Relaxed structures: amorphous Mg50Si50 oxynitride with 16% N

A learned potential made each cell by melting and quenching, and set its density. DFT then relaxed only the atoms.

A cell of the glass (Mg17N8O39Si17), relaxed in r2SCAN:
81
Lattice="9.9526 0 0 0 9.9526 0 0 0 9.9526" pbc="T T T"
N 7.451 2.571 0.141
O 1.909 4.059 0.174
O 4.916 3.387 0.322
N 7.082 9.278 0.34
Mg 8.164 7.445 0.566
O 0.394 0.222 0.767
Si 6.048 2.49 1.116
N 8.06 5.379 1.207
O 4.516 8.449 1.293
Si 5.891 9.38 1.587
N 5.415 1.082 1.787
Si 1.929 3.75 1.787
Mg 4.315 6.4 1.858
O 9.569 7.897 1.919
Mg 3.307 0.672 2.222
O 2.062 2.213 2.227
Si 0.383 9.315 2.187
O 6.456 3.407 2.514
O 0.541 4.181 2.473
O 3.142 4.676 2.533
Si 7.105 4.97 2.559
O 1.914 9.134 2.678
Mg 9.655 5.943 2.779
O 5.881 5.973 2.818
O 6.573 8.708 2.919
O 9.521 0.436 3.134
Mg 0.361 2.29 3.392
Mg 5.536 2.088 3.836
O 8.105 5.14 3.811
Mg 7.922 9.628 3.975
O 3.898 1.045 4.059
O 3.633 6.575 4.129
Si 3.356 4.96 4.179
Mg 5.95 7.285 4.272
Mg 2.239 8 4.264
O 0.604 6.872 4.386
O 4.625 4.08 4.783
O 6.856 1.048 4.891
O 2.114 4.462 5.064
O 0.003 3.012 5.249
Mg 8.448 4.217 5.445
O 8.653 8.457 5.374
Si 3.358 0.725 5.543
Si 9.613 7.174 5.649
O 5.869 8.701 5.64
O 3.014 9.086 5.67
Si 1.451 3.232 5.971
Si 6.163 0.263 6.146
N 2.288 1.832 6.161
O 6.762 3.591 6.183
O 5.674 6.066 6.164
Si 5.358 4.44 6.27
O 8.853 5.922 6.319
O 4.715 0.975 6.539
Mg 4.387 7.805 6.576
O 0.57 7.869 6.889
Mg 8.966 9.352 7.142
Mg 7.261 6.299 7.43
O 1.433 3.861 7.526
N 7.099 0.417 7.594
N 4.55 3.906 7.686
O 3.034 6.966 7.662
Mg 3.217 2.34 7.95
Mg 6.662 2.616 7.946
Si 1.558 7.337 8.065
O 7.949 7.907 8.337
O 5.305 8.372 8.29
O 9.949 0.506 8.36
Si 6.731 9.024 8.646
N 6.769 4.862 8.788
Si 0.913 4.514 8.911
O 0.84 6.136 8.885
O 9.364 4.004 9.107
Si 5.096 4.639 9.159
O 1.778 8.55 9.169
Si 1.274 0.189 9.295
O 2.564 1.095 9.306
Mg 3.911 7.774 9.417
Mg 8.542 0.877 9.85
Si 7.929 4.259 9.867
O 4.39 5.912 9.911

A cell of the glass (Mg17N8O39Si17), relaxed in r2SCAN:
81
Lattice="9.9526 0 0 0 9.9526 0 0 0 9.9526" pbc="T T T"
O 5.916 8.392 0.593
N 6.974 5.832 0.666
Si 7.335 1.709 0.913
O 0.427 7.006 0.951
O 7.514 3.374 1.09
O 5.761 1.278 1.231
Si 1.597 2.493 1.173
Mg 3.72 5.293 1.239
O 2.624 3.709 1.637
O 2.403 1.206 1.775
Si 6.662 4.656 1.78
N 2.972 7.207 1.886
N 8.421 0.929 1.98
Mg 4.227 2.164 2.03
O 5.135 4.099 2.129
O 0.387 2.882 2.296
Si 1.306 7.123 2.311
Mg 7.061 9.212 2.256
O 5.424 7.227 2.972
Si 9.277 1.841 3.098
O 0.88 5.833 3.178
Si 3.903 7.755 3.198
Mg 1.833 0.071 3.261
O 0.921 8.35 3.28
Mg 1.65 4.147 3.383
N 7.123 5.19 3.366
O 8.002 7.797 3.403
O 3.842 9.398 3.393
Si 6.766 6.831 3.835
O 4.49 1.894 3.988
O 8.337 2.823 4.026
O 6.363 9.884 4.048
O 0.374 1.138 4.156
Mg 4.945 3.772 4.282
Si 4.864 0.366 4.485
Mg 9.781 6.908 4.527
Si 7.888 4.281 4.564
O 3.416 7.197 4.643
O 3.163 4.571 4.661
O 9.063 5.093 5.25
Mg 7.755 8.952 5.165
O 6.523 7.185 5.381
Si 2.938 5.932 5.538
O 6.546 4.042 5.552
O 1.439 6.226 6.047
O 9.34 8.104 6.025
N 4.45 9.843 6.022
Mg 0.62 1.399 6.114
O 3.968 6.027 6.823
Mg 1.173 8.125 6.826
Mg 5.469 8.124 6.784
O 1.861 9.949 6.83
O 1.148 3.18 6.917
O 6.518 2.004 6.997
Mg 0.017 4.87 6.963
O 7.093 9.43 7.063
O 9.1 1.112 7.238
Si 6.675 3.599 7.15
Si 3.422 0.321 7.26
Si 7.558 0.929 7.631
O 8.088 4.051 7.738
Mg 8.257 7.86 7.662
O 3.315 1.886 7.789
O 5.413 4.177 7.96
Si 2.086 2.894 8.223
Si 4.181 5.206 8.24
O 6.548 7.175 8.259
O 9.52 6.16 8.544
O 2.856 4.312 8.604
O 4.022 9.428 8.58
O 1.801 7.58 8.679
O 9.463 8.712 9.041
Mg 9.66 0.75 9.177
N 7.516 1.058 9.318
Si 0.356 7.367 9.347
N 1.123 2.334 9.532
Mg 8.271 4.888 9.458
N 4.45 6.231 9.539
Mg 5.63 0.084 9.567
Si 6.032 6.924 9.777
Mg 3.35 7.94 9.774

A cell of the glass (Mg16N6O39Si16), relaxed in r2SCAN:
77
Lattice="9.788 0 0 0 9.788 0 0 0 9.788" pbc="T T T"
O 3.482 6.999 0.042
Mg 3.648 4.706 0.121
O 9.303 2.619 0.35
Mg 8.714 6.537 0.377
Mg 0.803 4.13 0.476
O 4.413 0.828 0.569
O 6.355 3.362 0.564
Si 2.053 6.917 0.778
Mg 4.351 8.636 0.763
O 0.215 0.161 0.969
O 2.141 5.429 1.419
N 7.466 7.959 1.366
O 3.459 3.177 1.533
O 9.261 5.141 1.649
Si 3.778 1.62 1.819
Mg 7.859 3.437 1.829
O 2.075 8.208 1.808
Mg 8.352 9.736 2.128
Si 1.243 9.553 2.224
O 2.383 0.909 2.366
O 4.906 8.063 2.538
O 7.557 1.719 2.737
Si 6.494 7.773 2.794
O 4.859 1.44 3.039
Mg 2.732 4.357 2.953
Si 9.607 4.993 3.249
O 0.936 3.778 3.36
O 0.119 9.368 3.354
O 6.931 9.311 3.545
Si 6.332 1.095 3.566
N 8.231 4.243 3.865
O 0.438 6.329 3.989
N 6.674 6.659 3.975
O 3.477 5.557 4.196
Mg 4.313 7.391 4.374
Mg 9.523 2.811 4.611
Si 7.058 5.18 4.724
Mg 8.673 9.216 5.012
N 5.691 4.241 5.117
O 2.253 7.979 5.077
O 6.207 1.315 5.178
Si 1.011 6.907 5.399
Si 4.311 5.076 5.516
O 9.265 1.165 5.567
O 4.365 9.207 5.644
O 2.027 0.747 6.107
O 7.859 5.492 6.162
O 9.677 7.842 6.156
Si 2.792 9.107 6.209
Si 5.754 0.109 6.266
O 4.529 6.498 6.276
O 6.989 8.897 6.29
Mg 5.534 2.793 6.435
O 3.38 3.98 6.421
O 1.416 5.742 6.464
Si 0.615 1.437 6.718
N 0.613 3.178 6.652
Mg 7.804 7.243 6.863
Si 1.87 4.258 7.073
Mg 8.556 4.104 7.309
O 5.303 1.053 7.474
O 2.646 8.424 7.64
O 6.818 3.187 7.867
Mg 4.397 7.081 8.104
Mg 0.606 8.38 8.147
N 0.263 0.665 8.158
O 8.31 7.908 8.638
O 2.057 4.317 8.695
O 5.226 5.204 8.844
Si 6.562 4.32 9.045
O 7.986 5.119 9.005
O 5.702 8.441 9.054
Mg 5.961 1.601 9.259
Si 9.334 1.114 9.558
O 0.766 7.042 9.627
Si 7.207 8.604 9.591
O 7.686 0.487 9.716

A cell of the glass (Mg17N8O39Si17), relaxed in r2SCAN:
81
Lattice="9.9526 0 0 0 9.9526 0 0 0 9.9526" pbc="T T T"
O 6.647 2.237 0.044
Si 7.516 3.607 0.214
Mg 3.176 3.904 0.347
Mg 5.814 6.469 0.38
Mg 2.866 0.894 0.531
O 8.616 0.031 0.569
O 4.841 0.359 0.782
Mg 0.05 1.407 0.805
O 9.011 3.336 0.889
O 6.666 4.724 1.047
O 7.044 8.076 1.037
O 1.382 9.848 1.405
Si 1.022 8.276 1.453
O 2.356 2.634 1.716
Si 8.183 8.966 1.749
O 4.685 7.251 1.842
O 3.773 4.908 1.963
Mg 5.433 9.027 2.03
O 2.071 7.188 2.051
Si 3.454 6.424 2.496
N 9.522 8.115 2.455
Mg 5.542 4.023 2.6
O 6.848 2.61 2.894
Mg 8.992 3.472 2.899
O 7.226 9.77 2.886
O 9.122 1.518 3.23
Si 2.274 2.805 3.36
Si 7.519 1.316 3.555
O 4.465 9.491 3.583
O 0.911 3.699 3.656
N 2.179 1.254 3.976
O 7.838 6.777 4.107
Si 9.312 7.51 4.073
N 3.412 6.377 4.226
Mg 0.408 0.625 4.438
O 5.754 5.062 4.425
Si 3.347 0.247 4.514
N 3.591 3.444 4.491
O 0.425 6.537 4.811
Mg 4.477 7.968 4.774
O 8.312 4.287 4.853
Si 4.082 5.024 4.935
O 9.395 8.887 5.004
Si 7.239 5.548 5.057
O 7.328 1.302 5.164
Mg 0.356 4.643 5.231
O 2.744 8.954 5.339
O 4.356 1.016 5.614
Mg 1.939 7.343 5.834
Si 3.929 2.549 6.023
Mg 8.451 2.61 6.16
O 5.494 8.426 6.312
Mg 6.122 0.423 6.401
N 9.893 0.999 6.515
O 3.698 5.118 6.546
N 6.96 6.055 6.61
O 5.289 3.048 6.741
Si 9.365 9.323 6.663
O 2.532 2.328 6.868
O 0.2 3.542 6.876
Si 6.712 7.631 7.145
Si 0.986 2.095 7.335
O 0.633 8.41 7.29
N 7.88 8.896 7.283
Mg 6.016 4.563 7.754
N 2.802 7.184 7.818
Si 3.225 5.59 8.113
Mg 4.322 8.74 8.068
O 5.688 0.448 8.346
O 7.868 4.087 8.645
O 6.008 7.626 8.65
Si 1.707 8.258 8.553
Mg 0.087 4.031 8.905
O 2.02 4.762 8.861
O 2.644 9.541 8.871
O 0.782 2.096 8.961
O 4.567 5.27 9.01
Mg 7.233 9.221 9.223
O 4 2.356 9.478
Si 5.288 1.43 9.6
O 0.801 7.79 9.841

A cell of the glass (Mg17N8O39Si17), relaxed in r2SCAN:
81
Lattice="9.9526 0 0 0 9.9526 0 0 0 9.9526" pbc="T T T"
Si 5.652 2.886 0.296
Si 8.175 9.742 0.329
O 5.094 6.979 0.352
N 7.291 8.367 0.827
O 1.281 3.532 0.948
O 5.102 4.294 0.905
Mg 7.905 4.772 1.111
O 8.374 0.892 1.519
O 3.748 0.314 1.579
Mg 5.021 8.42 1.641
O 5.973 1.993 1.669
O 2.856 5.649 1.725
Si 2.002 4.271 2.133
Si 7.455 1.823 2.444
Si 7.709 7.712 2.438
O 8.039 3.338 2.468
N 8.466 6.19 2.503
Mg 4.6 5.014 2.713
O 1.344 9.623 2.866
O 3.13 3.473 3.045
Si 2.956 9.843 3.006
O 6.213 7.743 3.06
O 3.599 8.345 3.118
O 8.722 8.824 3.103
O 0.934 4.849 3.236
Mg 4.931 2.234 3.437
Mg 2.488 6.735 3.486
Si 9.663 5.893 3.643
Si 0.223 8.841 3.82
N 6.909 1.496 4.002
N 3.513 0.969 4.168
N 0.639 7.223 4.21
O 5.62 4.124 4.267
Mg 7.524 3.631 4.353
O 4.111 6.081 4.394
Mg 5.022 7.892 4.62
Mg 2.457 2.8 4.89
O 8.985 4.952 4.921
O 0.24 9.564 5.257
Si 6.84 0.739 5.531
Si 5.041 5.129 5.513
O 0.642 3.02 5.611
O 6.806 8.99 5.556
Si 3.853 0.549 5.807
O 6.051 6.528 5.76
O 3.39 4.378 5.984
O 3.776 8.877 5.989
Mg 0.115 1.236 6.216
Si 9.84 4.321 6.202
Mg 0.317 7.826 6.346
N 5.382 1.122 6.38
O 8.09 1.326 6.385
O 2.811 1.546 6.599
O 8.522 7.145 6.643
Si 7.021 7.654 6.58
O 1.032 5.411 6.72
O 5.632 4.344 6.9
Si 2.561 5.055 7.257
Mg 4.337 2.76 7.398
O 8.816 3.919 7.372
Mg 3.312 8.239 7.767
O 1.352 8.848 7.835
Mg 7.179 4.803 8.008
O 3.222 6.337 7.956
N 6.301 7.967 8.056
Mg 5.788 0.004 8.172
O 0.181 1.405 8.229
Mg 8.185 2.096 8.196
O 2.678 3.938 8.407
Si 0.811 0.009 8.86
O 7.423 0.532 9.08
O 4.131 9.337 9.139
Mg 1.488 2.689 9.236
N 4.542 1.988 9.362
O 7.039 3.266 9.444
O 7.427 5.926 9.547
Si 6.543 7.287 9.568
O 2.02 0.797 9.694
Mg 3.816 5.562 9.849
Si 3.648 0.691 9.923
O 9.699 9.309 9.871

A cell of the glass (Mg17N8O39Si17), relaxed in r2SCAN:
81
Lattice="9.9526 0 0 0 9.9526 0 0 0 9.9526" pbc="T T T"
O 5.353 8.095 0.243
O 1.064 8.857 0.327
Mg 9.222 9.504 0.396
Mg 1.769 0.813 0.469
N 2.377 6.396 0.541
Si 6.702 7.25 0.523
Si 4.094 2.278 0.711
Mg 8.936 4.539 0.695
N 2.535 2.601 1.292
O 8.909 1.073 1.593
Mg 4.714 9.467 1.631
O 5.071 1.549 1.85
O 0.074 5.62 1.89
Mg 7.047 1.371 2.019
Si 1.634 6.096 2.037
O 7.668 4.461 2.139
O 6.883 7.029 2.162
O 6.575 9.513 2.549
O 1.177 0.253 2.569
Si 2.085 3.147 2.818
Si 9.854 1.266 2.914
O 1.466 7.476 2.893
O 0.479 2.79 2.991
N 2.421 4.834 3.03
O 5.152 4.034 3.209
Mg 8.579 6.006 3.171
Si 6.816 4.016 3.4
O 4.307 6.51 3.398
Si 6.913 8.191 3.395
Si 1.859 8.95 3.445
N 3.549 9.121 3.444
O 7.024 2.423 3.615
Si 3.954 4.994 3.805
Mg 4.81 2.011 3.855
O 8.382 7.845 3.982
O 2.864 2.513 4.152
O 9.116 0.882 4.25
Si 4.174 7.825 4.335
O 7.326 4.999 4.585
N 5.807 8.088 4.74
O 1.17 8.997 4.893
Mg 9.187 9.154 5.191
Mg 7.691 1.702 5.398
N 4.17 4.762 5.538
O 5.716 2.391 5.691
O 3.253 7.295 5.704
O 7.405 9.816 6.025
Mg 2.162 2.939 6.063
Si 6.199 8.804 6.269
Mg 7.072 5.727 6.375
Si 4.952 3.517 6.533
Si 3.159 5.773 6.53
Mg 1.925 8.7 6.622
N 1.655 5.005 6.737
O 9.258 1.921 6.819
O 1.825 0.926 7.009
O 4.888 9.389 7.045
O 8.883 5.847 7.061
O 6.685 7.538 7.227
O 9.794 9.163 7.186
O 3.738 2.782 7.299
Si 0.263 0.762 7.483
O 6.091 4.268 7.549
Si 0.358 5.44 7.745
Mg 3.736 0.861 7.813
O 3.925 5.978 7.944
Mg 8.618 7.643 7.99
Mg 4.633 7.804 8.359
O 2.729 8.364 8.407
O 0.588 6.919 8.51
Mg 9.023 2.751 8.553
O 0.077 4.347 8.936
O 0.099 1.088 9.093
Si 6.222 4.197 9.282
Mg 3.272 4.893 9.518
Si 1.756 7.619 9.507
O 7.548 3.313 9.592
O 6.654 5.768 9.719
O 3.742 0.879 9.772
N 4.801 3.617 9.91
O 8.015 8.034 9.871
